Relaxed point defects in Sb4Se3S3 (Pmc21)

Each is one defect in a periodic cell, named by the atoms that it adds and removes. Nearby atoms may have rearranged, and its site needn't be the most stable one. Unless it was free, the lattice is the bulk crystal's, which may come from another functional.

One interstitial C atom (CS18Sb24Se18, charge +1, atomic moments summing to 0.5 μB), loosely relaxed in r2SCAN+rVV10:
61
Lattice="0 11.4071 0 0 0 11.6107 11.7391 0 0" pbc="T T T"
Se 3.898 7.046 0.237
Se 7.811 7.023 0.224
Se 11.717 7.061 0.211
S 1.978 2.28 1.037
S 5.884 2.268 1.019
S 9.802 2.266 1.007
Sb 1.958 9.017 1.305
Sb 5.872 9.024 1.299
Sb 9.789 9.007 1.273
Se 3.908 10.835 2.088
Se 7.822 10.842 2.09
Se 11.729 10.84 2.082
S 1.627 5.417 2.959
S 5.944 5.043 3.09
S 9.754 5.039 3.083
Sb 7.878 3.37 3.628
Sb 4.105 3.295 3.725
Sb 11.717 3.397 3.687
S 11.636 7.756 3.849
S 7.935 7.835 3.935
S 4.213 7.897 3.925
C 1.242 6.705 3.99
Se 5.827 1.413 4.729
Se 1.964 1.3 4.774
Se 9.804 1.393 4.755
Sb 6.047 6.723 5.125
Sb 9.766 6.576 5.177
Sb 2.618 6.973 5.631
Sb 3.972 10.571 5.647
Sb 11.649 10.611 5.577
Sb 7.84 10.361 5.707
Se 3.934 4.239 6.108
Se 7.837 4.244 6.096
Se 0.045 4.334 6.099
S 1.919 9.214 6.618
S 9.763 9.135 6.727
S 5.896 9.144 6.789
Sb 1.949 2.371 7.162
Sb 5.876 2.387 7.213
Sb 9.793 2.433 7.167
Se 3.916 0.508 7.904
Se 7.833 0.542 7.851
Se 11.731 0.491 7.853
S 1.915 6.321 8.812
S 5.834 6.327 8.771
S 9.774 6.327 8.755
Sb 7.784 8.074 9.444
Sb 11.687 8.071 9.428
Sb 3.882 8.057 9.453
S 7.782 3.524 9.731
S 11.713 3.499 9.746
S 3.867 3.512 9.752
Se 1.947 10.023 10.528
Se 5.863 10.019 10.501
Se 9.755 10.031 10.49
Sb 1.914 4.786 10.835
Sb 5.842 4.815 10.803
Sb 9.746 4.807 10.788
Sb 7.834 1.007 11.548
Sb 0.018 1.053 11.541
Sb 3.914 1.055 11.542

One interstitial C atom (CS18Sb24Se18, charge +3, atomic moments summing to 0.5 μB), loosely relaxed in r2SCAN+rVV10:
61
Lattice="0 11.4071 0 0 0 11.6107 11.7391 0 0" pbc="T T T"
Sb 4.001 0.985 0.008
Se 0.096 7.06 0.152
Se 3.972 7 0.278
Se 7.921 7.008 0.267
S 2.073 2.25 1.048
S 9.892 2.29 1.049
S 6.026 2.278 1.109
Sb 2.039 9.009 1.316
Sb 9.86 9.001 1.347
Sb 5.957 8.966 1.366
Se 0.066 10.822 2.15
Se 7.914 10.797 2.134
Se 3.998 10.798 2.159
S 1.441 5.198 2.809
S 10.203 5.411 3.034
S 5.742 5.086 3.08
C 0.046 6.11 3.178
Sb 7.471 3.331 3.614
Sb 11.698 2.993 3.743
Sb 3.823 3.394 3.832
S 0.144 7.65 3.956
S 3.897 7.808 4.055
S 7.747 7.759 4.054
Se 5.762 1.559 4.646
Se 9.672 1.261 4.822
Se 1.913 1.373 4.823
Sb 5.812 6.592 5.224
Sb 9.56 6.568 5.321
Sb 2.09 6.898 5.545
Sb 3.936 10.286 5.691
Sb 7.684 10.306 5.698
Sb 11.499 10.708 5.656
Se 7.857 4.399 6.012
Se 11.663 4.206 6.08
Se 3.814 4.37 6.197
S 1.951 9.154 6.749
S 9.667 9.204 6.733
S 5.786 9.052 6.878
Sb 9.663 2.426 7.227
Sb 5.711 2.34 7.295
Sb 1.776 2.48 7.26
Se 3.862 0.531 7.843
Se 7.683 0.528 7.845
Se 11.659 0.534 7.941
S 2.018 6.321 8.768
S 5.932 6.326 8.815
S 9.861 6.329 8.757
Sb 0.045 8.068 9.401
Sb 4.002 8.06 9.512
Sb 7.883 8.072 9.502
S 0.056 3.464 9.743
S 4.003 3.466 9.769
S 7.879 3.501 9.752
Se 5.953 9.963 10.579
Se 9.863 9.991 10.557
Se 2.056 10.067 10.553
Sb 2.003 4.788 10.795
Sb 5.921 4.8 10.828
Sb 9.834 4.791 10.788
Sb 0.098 1.017 11.589
Sb 7.941 1.042 11.602

One interstitial B atom (BS18Sb24Se18, charge +3), loosely relaxed in r2SCAN+rVV10:
61
Lattice="0 11.4071 0 0 0 11.6107 11.7391 0 0" pbc="T T T"
Se 0.057 7.033 0.203
Se 3.945 7.02 0.275
Se 7.882 7.017 0.278
S 9.859 2.294 1.047
S 2.035 2.272 1.052
S 5.973 2.284 1.101
Sb 2.015 9.035 1.325
Sb 5.926 8.984 1.345
Sb 9.82 9.032 1.349
Se 3.965 10.825 2.148
Se 7.875 10.823 2.145
Se 0.037 10.847 2.152
S 1.614 5.282 3.014
S 10.13 5.322 2.991
S 5.786 5.06 3.099
B 0.015 6.118 3.148
Sb 7.573 3.305 3.641
Sb 11.688 2.98 3.805
Sb 3.949 3.249 3.774
S 0.057 7.765 3.931
S 3.95 7.838 4.041
S 7.765 7.786 4.071
Se 5.833 1.541 4.67
Se 9.717 1.347 4.802
Se 1.926 1.35 4.837
Sb 5.832 6.565 5.223
Sb 2.063 6.692 5.243
Sb 9.609 6.551 5.252
Sb 7.733 10.249 5.702
Sb 3.903 10.26 5.687
Sb 11.64 10.587 5.756
Se 7.862 4.419 6.015
Se 11.697 4.235 6.109
Se 3.819 4.371 6.102
S 1.916 9.156 6.748
S 9.695 9.172 6.803
S 5.799 9.07 6.887
Sb 9.716 2.438 7.228
Sb 5.778 2.328 7.319
Sb 1.873 2.461 7.263
Se 7.732 0.539 7.844
Se 3.901 0.535 7.861
Se 11.682 0.569 7.952
S 1.988 6.327 8.768
S 5.902 6.336 8.806
S 9.829 6.339 8.766
Sb 0.03 8.056 9.441
Sb 3.965 8.065 9.503
Sb 7.852 8.076 9.512
S 0.022 3.483 9.738
S 7.831 3.504 9.749
S 3.972 3.486 9.757
Se 5.914 9.988 10.561
Se 9.83 10.014 10.559
Se 2.012 10.057 10.551
Sb 1.984 4.803 10.783
Sb 5.896 4.817 10.827
Sb 9.8 4.795 10.783
Sb 0.065 1.025 11.593
Sb 3.963 1.021 11.605
Sb 7.903 1.042 11.601

One interstitial B atom (BS18Sb24Se18, charge +1), loosely relaxed in r2SCAN+rVV10:
61
Lattice="0 11.4071 0 0 0 11.6107 11.7391 0 0" pbc="T T T"
Se 3.924 7.065 0.329
Se 7.864 7.065 0.335
Se 0.023 6.967 0.59
S 2.008 2.273 1.013
S 5.932 2.298 1.041
S 9.836 2.303 1.018
Sb 1.98 9.094 1.338
Sb 5.904 9.059 1.4
Sb 9.814 9.07 1.359
Se 3.952 10.906 2.124
Se 7.837 10.902 2.14
Se 0.017 10.91 2.152
B 0 6.304 2.585
S 1.625 5.3 2.938
S 10.107 5.343 2.938
S 5.856 5.098 3
Sb 7.661 3.307 3.613
Sb 3.942 3.284 3.671
Sb 11.709 3.134 3.759
S 0.035 7.802 3.799
S 3.964 7.818 4.009
S 7.787 7.83 4.022
Se 5.838 1.661 4.641
Se 1.989 1.443 4.725
Se 9.727 1.42 4.732
Sb 5.872 6.451 5.134
Sb 1.936 6.561 5.17
Sb 9.774 6.558 5.177
Sb 4.369 10.033 5.414
Sb 7.395 10.082 5.442
Sb 11.664 10.356 5.839
Se 3.816 4.471 5.986
Se 7.92 4.482 5.954
Se 11.715 4.333 6.083
S 1.63 8.921 6.93
S 5.875 8.889 7.025
S 9.893 9.062 6.959
Sb 1.984 2.395 7.177
Sb 9.694 2.367 7.168
Sb 5.832 2.347 7.324
Se 3.97 0.567 7.764
Se 7.704 0.56 7.772
Se 11.735 0.609 7.897
S 1.943 6.33 8.834
S 9.812 6.324 8.791
S 5.885 6.341 8.884
Sb 11.736 8.158 8.929
Sb 3.934 8.077 9.547
Sb 7.845 8.079 9.556
S 0.002 3.53 9.783
S 3.909 3.561 9.811
S 7.814 3.555 9.788
Se 5.889 10.016 10.588
Se 1.973 10.091 10.555
Se 9.813 10.052 10.581
Sb 1.919 4.833 10.889
Sb 5.871 4.819 10.907
Sb 9.818 4.814 10.855
Sb 3.928 1.041 11.514
Sb 7.882 1.067 11.539
Sb 0.037 1.005 11.555

One interstitial B atom (BS18Sb24Se18, charge +2, atomic moments summing to 0.5 μB), loosely relaxed in r2SCAN+rVV10:
61
Lattice="0 11.4071 0 0 0 11.6107 11.7391 0 0" pbc="T T T"
Se 3.939 7.051 0.281
Se 7.859 7.055 0.285
Se 0.023 6.903 0.632
S 2.017 2.29 1.026
S 5.934 2.296 1.023
S 9.845 2.292 1.026
Sb 1.991 9.035 1.333
Sb 5.9 9.036 1.354
Sb 9.814 9.033 1.355
Se 0.028 10.866 2.132
Se 3.945 10.874 2.106
Se 7.842 10.876 2.125
B 0.002 6.264 2.64
S 5.832 5.075 3.046
S 1.633 5.264 2.995
S 10.108 5.289 2.983
Sb 7.645 3.291 3.645
Sb 3.981 3.28 3.697
Sb 11.707 3.115 3.768
S 0.026 7.761 3.84
S 3.918 7.821 4.031
S 7.818 7.814 4.051
Se 5.846 1.533 4.625
Se 1.946 1.397 4.787
Se 9.723 1.405 4.767
Sb 9.744 6.536 5.189
Sb 1.982 6.565 5.182
Sb 5.856 6.554 5.164
Sb 3.904 10.188 5.576
Sb 7.738 10.194 5.599
Sb 11.677 10.552 5.749
Se 3.828 4.416 6.023
Se 7.871 4.429 5.988
Se 11.708 4.286 6.11
S 5.798 9.079 6.833
S 1.869 9.165 6.76
S 9.728 9.186 6.781
Sb 1.935 2.436 7.216
Sb 9.711 2.429 7.197
Sb 5.82 2.278 7.253
Se 3.914 0.523 7.793
Se 7.748 0.527 7.795
Se 11.704 0.598 7.918
S 1.941 6.347 8.807
S 5.901 6.357 8.794
S 9.84 6.354 8.806
Sb 0.046 8.093 9.182
Sb 3.958 8.09 9.51
Sb 7.872 8.087 9.512
S 7.833 3.538 9.741
S 0.004 3.521 9.776
S 3.913 3.539 9.759
Se 1.958 10.008 10.535
Se 5.898 10.02 10.555
Se 9.84 10.006 10.565
Sb 5.883 4.833 10.809
Sb 9.801 4.809 10.846
Sb 1.942 4.813 10.856
Sb 3.948 1.057 11.539
Sb 0.049 1.029 11.571
Sb 7.897 1.035 11.552

One interstitial N atom (NS18Sb24Se18, charge -3), loosely relaxed in r2SCAN+rVV10:
61
Lattice="0 11.4071 0 0 0 11.6107 11.7391 0 0" pbc="T T T"
Se 3.935 7.072 0.245
Se 7.823 7.094 0.217
Se 11.716 7.072 0.248
S 2.001 2.274 0.994
S 5.912 2.308 1.008
S 9.828 2.323 1.006
Sb 5.897 9.123 1.285
Sb 9.757 9.107 1.277
Sb 1.964 9.39 1.997
Se 4.053 11.043 2.044
Se 11.598 11.027 2.049
Se 7.827 10.919 2.054
S 1.963 5.065 3
S 5.917 5.042 3.075
S 9.756 5.043 3.065
Sb 3.955 3.276 3.741
Sb 7.842 3.284 3.707
Sb 11.71 3.276 3.747
S 11.586 7.701 3.941
S 7.843 7.829 3.942
S 4.083 7.714 3.965
N 1.954 9.875 3.993
Se 9.831 1.449 4.782
Se 5.841 1.459 4.774
Se 1.964 1.522 4.857
Sb 1.954 6.307 5.109
Sb 0.255 9.927 5.116
Sb 5.965 6.486 5.173
Sb 9.692 6.486 5.168
Sb 3.601 9.913 5.19
Sb 7.81 9.978 5.686
Se 7.826 4.309 6.084
Se 0.016 4.455 6.079
Se 3.91 4.45 6.075
S 5.996 8.944 6.93
S 9.629 8.959 6.912
S 1.884 9.112 6.859
Sb 5.84 2.243 7.261
Sb 9.787 2.231 7.276
Sb 1.949 2.244 7.37
Se 3.914 0.513 7.924
Se 7.816 0.498 7.891
Se 11.734 0.518 7.926
S 5.881 6.324 8.809
S 9.748 6.323 8.782
S 1.949 6.418 8.852
Sb 7.826 8.023 9.255
Sb 0.084 8.305 9.565
Sb 3.849 8.276 9.558
S 3.891 3.63 9.844
S 7.799 3.557 9.837
S 11.726 3.626 9.844
Se 1.958 10.052 10.548
Se 5.876 10.09 10.488
Se 9.781 10.097 10.492
Sb 1.937 4.993 10.904
Sb 5.865 4.985 10.909
Sb 9.748 5.009 10.892
Sb 0.023 1.238 11.349
Sb 3.951 1.224 11.351
Sb 7.862 1.237 11.444

One interstitial N atom (NS18Sb24Se18, charge -1), loosely relaxed in r2SCAN+rVV10:
61
Lattice="0 11.4071 0 0 0 11.6107 11.7391 0 0" pbc="T T T"
Sb 7.73 0.916 0.043
Se 3.913 7.16 0.301
Se 0.015 7.023 0.359
Se 7.752 7.121 0.401
S 1.888 2.398 0.885
S 5.818 2.217 1.063
S 9.615 2.245 1.237
Sb 5.852 8.972 1.394
Sb 9.847 9.048 1.437
Sb 1.882 9.101 1.408
Se 11.701 10.908 2.126
Se 7.823 10.813 2.214
Se 3.838 10.914 2.153
S 2.014 5.083 3.04
S 5.922 5.079 3.063
S 9.83 5.082 3.109
Sb 0.074 3.339 3.658
Sb 3.995 3.334 3.667
Sb 7.892 3.344 3.734
S 0.054 7.843 4.034
S 7.9 7.846 4.04
S 3.984 7.85 3.998
Se 2.001 1.326 4.688
Se 5.909 1.401 4.766
Se 9.829 1.433 4.795
Sb 2.022 6.556 5.091
Sb 5.916 6.581 5.109
Sb 9.845 6.582 5.15
Sb 0.011 10.354 5.686
Sb 3.943 10.358 5.694
Sb 7.851 10.341 5.754
Se 0.059 4.315 6.056
Se 3.963 4.325 6.068
Se 7.866 4.347 6.14
S 5.883 9.142 6.846
S 1.968 9.169 6.799
S 9.788 9.143 6.875
Sb 1.987 2.295 7.116
Sb 5.893 2.372 7.185
Sb 9.812 2.375 7.218
Se 0.039 0.529 7.898
Se 3.961 0.505 7.886
Se 7.863 0.541 7.923
S 2.075 6.453 8.796
S 5.868 6.366 8.867
S 9.756 6.198 9.022
S 0.413 3.718 9.334
Sb 3.843 8.198 9.531
Sb 7.838 7.985 9.566
Sb 11.621 7.983 9.576
S 4.005 3.541 9.709
S 7.713 3.488 9.843
N 11.03 3.2 10.46
Se 1.908 10.039 10.581
Se 9.784 9.963 10.603
Se 5.9 10.114 10.655
Sb 2.118 4.836 10.768
Sb 5.839 4.825 10.861
Sb 9.591 4.551 11.161
Sb 11.552 1.356 11.416
Sb 3.842 0.972 11.573

One interstitial N atom (NS18Sb24Se18, charge +1), loosely relaxed in r2SCAN+rVV10:
61
Lattice="0 11.4071 0 0 0 11.6107 11.7391 0 0" pbc="T T T"
Se 7.834 7.046 0.226
Se 3.914 7.062 0.247
Se 11.728 7.093 0.188
S 5.889 2.283 1.028
S 9.813 2.286 1.002
S 1.996 2.316 1.056
Sb 1.968 9.04 1.302
Sb 5.898 9.03 1.32
Sb 9.802 9.041 1.261
Se 3.922 10.844 2.102
Se 0.001 10.866 2.082
Se 7.833 10.866 2.104
S 1.494 5.497 2.883
S 5.989 4.992 3.125
S 9.705 5.028 3.1
Sb 7.911 3.306 3.658
Sb 0.019 3.524 3.655
Sb 4.16 3.255 3.755
N 1.184 6.866 3.836
S 11.513 7.784 3.78
S 7.883 7.833 3.932
S 4.16 7.768 3.991
Se 1.966 1.274 4.784
Se 9.819 1.318 4.798
Se 5.811 1.371 4.752
Sb 9.744 6.615 5.19
Sb 6.041 6.673 5.174
Sb 2.411 6.839 5.546
Sb 3.951 10.505 5.642
Sb 11.667 10.65 5.555
Sb 7.831 10.341 5.694
Se 3.965 4.227 6.138
Se 7.846 4.159 6.135
Se 0.055 4.385 6.083
S 1.92 9.121 6.581
S 9.759 9.131 6.701
S 5.886 9.113 6.799
Sb 1.955 2.331 7.17
Sb 5.874 2.37 7.234
Sb 9.764 2.362 7.192
Se 0.024 0.447 7.865
Se 3.895 0.46 7.899
Se 7.824 0.505 7.871
S 5.85 6.34 8.776
S 1.95 6.355 8.806
S 9.785 6.353 8.757
Sb 7.806 8.079 9.438
Sb 11.717 8.109 9.408
Sb 3.914 8.096 9.469
S 7.801 3.535 9.733
S 11.731 3.525 9.744
S 3.886 3.527 9.752
Se 1.965 10.04 10.526
Se 5.876 10.035 10.528
Se 9.773 10.059 10.476
Sb 1.935 4.819 10.824
Sb 5.86 4.831 10.806
Sb 9.767 4.821 10.788
Sb 7.846 1.02 11.549
Sb 0.041 1.092 11.549
Sb 3.922 1.073 11.558

One interstitial N atom (NS18Sb24Se18, charge +3), loosely relaxed in r2SCAN+rVV10:
61
Lattice="0 11.4071 0 0 0 11.6107 11.7391 0 0" pbc="T T T"
Se 11.686 7.091 0.08
Se 7.78 6.999 0.231
Se 3.859 7.032 0.261
S 5.842 2.249 1.08
S 1.96 2.286 1.067
S 9.804 2.251 1.086
Sb 1.879 8.937 1.198
Sb 9.757 8.965 1.285
Sb 5.834 9.006 1.352
Se 3.815 10.756 2.105
Se 7.815 10.803 2.127
Se 11.729 10.752 2.13
N 0.834 6.974 2.802
S 5.934 5.122 3.059
S 9.877 5.1 3.053
S 1.866 5.751 3.079
Sb 7.922 3.46 3.568
Sb 4.219 3.265 3.696
Sb 11.733 3.239 3.797
S 0.217 7.784 4.122
S 7.875 7.801 4.053
S 3.961 7.882 4.142
Se 5.953 1.527 4.684
Se 9.879 1.513 4.728
Se 1.999 1.361 4.814
Sb 9.726 6.375 5.21
Sb 5.92 6.616 5.186
Sb 2.21 6.653 5.608
Sb 7.896 10.143 5.581
Sb 4.005 10.337 5.646
Sb 0.084 10.674 5.704
Se 3.938 4.383 6.035
Se 7.902 4.423 6.035
Se 0.093 4.391 6.129
S 9.845 9.173 6.742
S 5.938 9.138 6.849
S 1.997 9.278 6.789
Sb 2.049 2.408 7.229
Sb 9.822 2.467 7.24
Sb 5.928 2.27 7.257
Se 7.907 0.56 7.768
Se 4.006 0.521 7.894
Se 0.025 0.61 7.939
S 9.731 6.322 8.732
S 1.921 6.334 8.769
S 5.812 6.323 8.777
Sb 11.644 8.113 9.327
Sb 3.862 8.076 9.469
Sb 7.751 8.065 9.463
S 3.856 3.483 9.751
S 7.777 3.501 9.762
S 11.689 3.475 9.75
Se 1.91 10.027 10.455
Se 9.73 10.016 10.507
Se 5.841 9.997 10.556
Sb 1.911 4.766 10.789
Sb 5.833 4.807 10.795
Sb 9.733 4.829 10.776
Sb 0.017 1.038 11.607
Sb 3.881 1.028 11.584
Sb 7.827 1.007 11.609

One interstitial N atom (NS18Sb24Se18, charge -2, atomic moments summing to 0.7 μB), relaxed in r2SCAN+rVV10:
61
Lattice="0 11.4071 0 0 0 11.6107 11.7391 0 0" pbc="T T T"
Se 7.819 7.083 0.234
Se 3.921 7.071 0.264
Se 11.715 7.068 0.257
S 2 2.294 0.991
S 5.896 2.291 1.011
S 9.827 2.314 1.02
Sb 5.889 9.127 1.296
Sb 9.765 9.106 1.3
Sb 1.963 9.411 1.888
Se 4.027 11.05 2.038
Se 7.825 10.918 2.066
Se 11.612 11.033 2.064
S 1.962 5.072 3.019
S 5.88 5.056 3.071
S 9.789 5.078 3.059
Sb 3.961 3.297 3.718
Sb 7.84 3.307 3.719
Sb 11.685 3.302 3.717
S 4.037 7.742 3.972
S 11.657 7.747 3.953
S 7.838 7.805 3.953
N 1.99 9.88 3.971
Se 1.936 1.456 4.807
Se 5.869 1.482 4.759
Se 9.806 1.462 4.764
Sb 1.952 6.279 5.15
Sb 5.955 6.489 5.184
Sb 9.717 6.507 5.18
Sb 3.69 9.918 5.23
Sb 0.248 9.964 5.161
Sb 7.804 9.981 5.676
Se 0.014 4.429 6.073
Se 3.906 4.414 6.079
Se 7.835 4.364 6.086
S 1.927 9.129 6.843
S 5.961 8.948 6.904
S 9.643 8.971 6.885
Sb 1.949 2.189 7.318
Sb 5.844 2.24 7.257
Sb 9.79 2.203 7.27
Se 3.933 0.495 7.911
Se 7.815 0.483 7.887
Se 11.721 0.485 7.928
S 5.871 6.331 8.827
S 9.755 6.33 8.803
S 1.945 6.407 8.846
Sb 7.825 8.025 9.311
Sb 0.061 8.276 9.567
Sb 3.852 8.251 9.566
S 3.883 3.619 9.828
S 7.794 3.555 9.845
S 11.725 3.613 9.838
Se 5.874 10.076 10.496
Se 9.776 10.071 10.506
Se 1.951 10.043 10.578
Sb 1.938 4.998 10.905
Sb 5.861 4.971 10.913
Sb 9.744 4.991 10.902
Sb 0.024 1.288 11.334
Sb 3.938 1.266 11.319
Sb 7.856 1.222 11.449

One interstitial N atom (NS18Sb24Se18, atomic moments summing to 0.7 μB), loosely relaxed in r2SCAN+rVV10:
61
Lattice="0 11.4071 0 0 0 11.6107 11.7391 0 0" pbc="T T T"
Sb 0.078 0.903 0.033
Se 3.932 7.124 0.315
Se 7.852 7.1 0.284
Se 11.735 7.127 0.32
S 9.834 2.327 0.888
S 5.929 2.316 1.041
S 2.006 2.251 1.079
Sb 1.948 9.017 1.402
Sb 9.779 8.995 1.391
Sb 5.898 9.065 1.413
Se 3.939 10.883 2.149
Se 7.836 10.902 2.139
Se 11.73 10.843 2.217
S 1.951 5.095 3.037
S 5.846 5.12 3.015
S 9.78 5.085 3.023
Sb 7.835 3.342 3.683
Sb 11.695 3.312 3.68
Sb 3.907 3.392 3.655
S 0.012 7.886 3.968
S 3.901 7.917 3.981
S 7.84 7.887 3.97
Se 1.954 1.39 4.681
Se 9.761 1.421 4.69
Se 5.866 1.429 4.751
Sb 1.965 6.621 5.043
Sb 5.89 6.595 5.046
Sb 9.774 6.59 5.049
Sb 3.867 10.369 5.723
Sb 11.682 10.407 5.693
Sb 7.78 10.448 5.768
Se 11.719 4.348 6.077
Se 3.906 4.381 6.061
Se 7.793 4.421 6.052
S 1.883 9.19 6.835
S 5.801 9.173 6.844
S 9.731 9.198 6.816
Sb 1.979 2.375 7.088
Sb 5.857 2.395 7.16
Sb 9.821 2.46 7.192
Se 3.9 0.568 7.903
Se 7.792 0.572 7.941
Se 11.72 0.587 7.858
S 9.757 6.442 8.739
S 1.921 6.349 8.894
S 5.852 6.407 8.866
N 10.791 3.492 9.315
Sb 0.012 8.123 9.521
Sb 3.95 8.124 9.512
Sb 7.825 8.128 9.502
S 7.659 3.584 9.72
S 0.548 3.114 9.768
S 3.909 3.629 9.848
Sb 9.68 4.736 10.62
Se 5.859 10.05 10.591
Se 1.963 10.083 10.61
Se 9.789 10.068 10.607
Sb 5.845 4.859 10.922
Sb 2.055 4.941 10.988
Sb 3.967 1.046 11.605
Sb 7.861 1.021 11.564

One interstitial N atom (NS18Sb24Se18, charge +2, atomic moments summing to 0.6 μB), loosely relaxed in r2SCAN+rVV10:
61
Lattice="0 11.4071 0 0 0 11.6107 11.7391 0 0" pbc="T T T"
Sb 0.006 1.037 0.002
Se 11.698 7.113 0.088
Se 3.869 7.032 0.243
Se 7.786 7.015 0.23
S 1.956 2.293 1.069
S 5.851 2.284 1.054
S 9.789 2.283 1.056
Sb 1.885 8.931 1.227
Sb 5.82 9.022 1.344
Sb 9.76 8.998 1.29
Se 3.85 10.802 2.114
Se 7.803 10.824 2.102
Se 11.713 10.796 2.127
N 0.767 6.846 2.803
S 5.983 5.119 3.065
S 9.867 5.107 3.093
S 1.754 5.565 3.137
Sb 7.954 3.429 3.617
Sb 4.25 3.297 3.699
Sb 0.031 3.317 3.79
S 7.894 7.828 4.042
S 0.194 7.713 4.116
S 3.993 7.842 4.129
Se 5.929 1.488 4.669
Se 2.011 1.38 4.802
Se 9.874 1.483 4.755
Sb 9.775 6.446 5.236
Sb 5.957 6.627 5.186
Sb 2.227 6.624 5.572
Sb 7.889 10.182 5.588
Sb 3.987 10.325 5.643
Sb 0.086 10.693 5.683
Se 3.95 4.38 6.046
Se 7.904 4.361 6.076
Se 0.062 4.367 6.169
S 9.844 9.192 6.726
S 5.929 9.128 6.834
S 1.98 9.242 6.759
Sb 5.939 2.266 7.23
Sb 2.048 2.384 7.225
Sb 9.802 2.455 7.226
Se 7.872 0.528 7.792
Se 3.996 0.505 7.882
Se 0.036 0.59 7.933
S 9.733 6.338 8.728
S 1.919 6.348 8.78
S 5.826 6.332 8.761
Sb 11.66 8.12 9.335
Sb 3.862 8.09 9.47
Sb 7.75 8.068 9.46
S 3.848 3.509 9.744
S 7.778 3.516 9.749
S 11.694 3.493 9.746
Se 1.918 10.027 10.472
Se 5.843 10.017 10.549
Se 9.732 10.04 10.511
Sb 1.908 4.775 10.801
Sb 5.825 4.825 10.789
Sb 9.739 4.83 10.769
Sb 3.883 1.031 11.596
Sb 7.823 1.038 11.58

One interstitial F atom (FS18Sb24Se18, charge -1), loosely relaxed in r2SCAN+rVV10:
61
Lattice="0 11.4071 0 0 0 11.6107 11.7391 0 0" pbc="T T T"
Se 0.001 7.086 0.294
Se 3.911 7.087 0.295
Se 7.835 7.114 0.277
S 1.998 2.288 0.981
S 5.912 2.302 0.997
S 9.826 2.306 1
Sb 5.883 9.076 1.345
Sb 9.791 9.074 1.343
Sb 1.968 9.218 1.488
Se 7.831 10.914 2.085
Se 3.962 10.973 2.057
Se 11.704 10.968 2.063
S 1.963 5.102 3.021
S 5.9 5.102 3.058
S 9.771 5.092 3.053
Sb 3.937 3.322 3.705
Sb 7.825 3.316 3.693
Sb 11.73 3.315 3.697
S 4.015 7.815 4.033
S 11.664 7.808 4.038
S 7.842 7.885 3.986
F 1.959 9.866 4.069
Se 5.853 1.439 4.726
Se 9.807 1.438 4.725
Se 1.97 1.487 4.747
Sb 1.946 6.404 5.117
Sb 5.929 6.526 5.134
Sb 9.738 6.512 5.122
Sb 3.772 10.047 5.445
Sb 0.056 10.065 5.477
Sb 7.798 10.182 5.67
Se 7.832 4.309 6.088
Se 0.01 4.416 6.058
Se 3.908 4.409 6.073
S 5.859 9.112 6.846
S 9.731 9.117 6.849
S 1.907 9.11 6.898
Sb 1.951 2.242 7.238
Sb 5.836 2.277 7.19
Sb 9.794 2.268 7.188
Se 0.005 0.484 7.838
Se 3.904 0.494 7.834
Se 7.822 0.513 7.862
S 1.953 6.371 8.836
S 5.86 6.365 8.831
S 9.786 6.371 8.827
Sb 3.91 8.116 9.526
Sb 7.817 8.093 9.46
Sb 11.737 8.119 9.524
S 3.902 3.601 9.797
S 7.802 3.583 9.777
S 11.71 3.598 9.794
Se 5.877 10.061 10.537
Se 9.782 10.058 10.538
Se 1.967 10.075 10.601
Sb 1.939 4.889 10.877
Sb 5.86 4.872 10.881
Sb 9.762 4.868 10.87
Sb 0.025 1.119 11.445
Sb 3.947 1.126 11.434
Sb 7.857 1.105 11.509

One interstitial F atom (FS18Sb24Se18, charge +1), relaxed in r2SCAN+rVV10:
61
Lattice="0 11.4071 0 0 0 11.6107 11.7391 0 0" pbc="T T T"
Sb 0.09 1.139 0.206
Se 3.995 7.031 0.315
Se 0.027 7.09 0.256
Se 7.934 7.094 0.358
S 6.127 2.123 0.992
S 9.808 2.262 1.126
Sb 6.036 8.911 1.417
Sb 2.097 9.03 1.406
F 1.08 2.268 1.528
Sb 9.865 9.102 1.471
Se 7.913 10.833 2.12
Se 3.944 10.929 2.113
Se 0.095 10.838 2.248
S 5.768 5.05 3.049
S 1.855 5.055 3.01
S 9.675 5.066 3.093
Sb 7.729 3.322 3.746
Sb 3.802 3.36 3.652
Sb 11.617 3.356 3.801
S 3.853 7.872 3.976
S 7.743 7.862 4.005
S 11.647 7.853 3.999
Se 1.843 1.39 4.836
Se 5.755 1.374 4.778
Se 9.676 1.396 4.821
Sb 1.875 6.588 5.039
Sb 5.766 6.59 5.078
Sb 9.701 6.598 5.103
Sb 3.796 10.396 5.778
Sb 7.704 10.366 5.771
Sb 11.622 10.431 5.794
Se 3.801 4.339 6.057
Se 7.711 4.331 6.139
Se 11.639 4.388 6.193
S 1.818 9.144 6.84
S 5.742 9.128 6.864
S 9.646 9.152 6.876
Sb 1.817 2.391 7.231
Sb 5.755 2.363 7.171
Sb 9.635 2.408 7.218
Se 3.805 0.542 7.944
Se 7.704 0.55 7.94
Se 11.629 0.57 7.986
S 2.006 6.408 8.767
S 5.969 6.248 8.905
S 9.852 6.325 8.866
Sb 4.044 8.047 9.514
Sb 7.974 7.969 9.492
Sb 0.097 8.227 9.481
S 7.905 3.496 9.805
S 4.072 3.515 9.904
S 11.733 3.591 9.923
Se 6.058 9.895 10.613
Se 2.072 9.983 10.58
Se 9.942 10.037 10.633
Sb 9.784 4.795 10.895
Sb 1.748 5.198 10.92
Sb 6.021 4.788 10.98
Sb 4.386 0.694 11.428
Sb 8.043 1.007 11.5
S 3.054 2.871 11.597
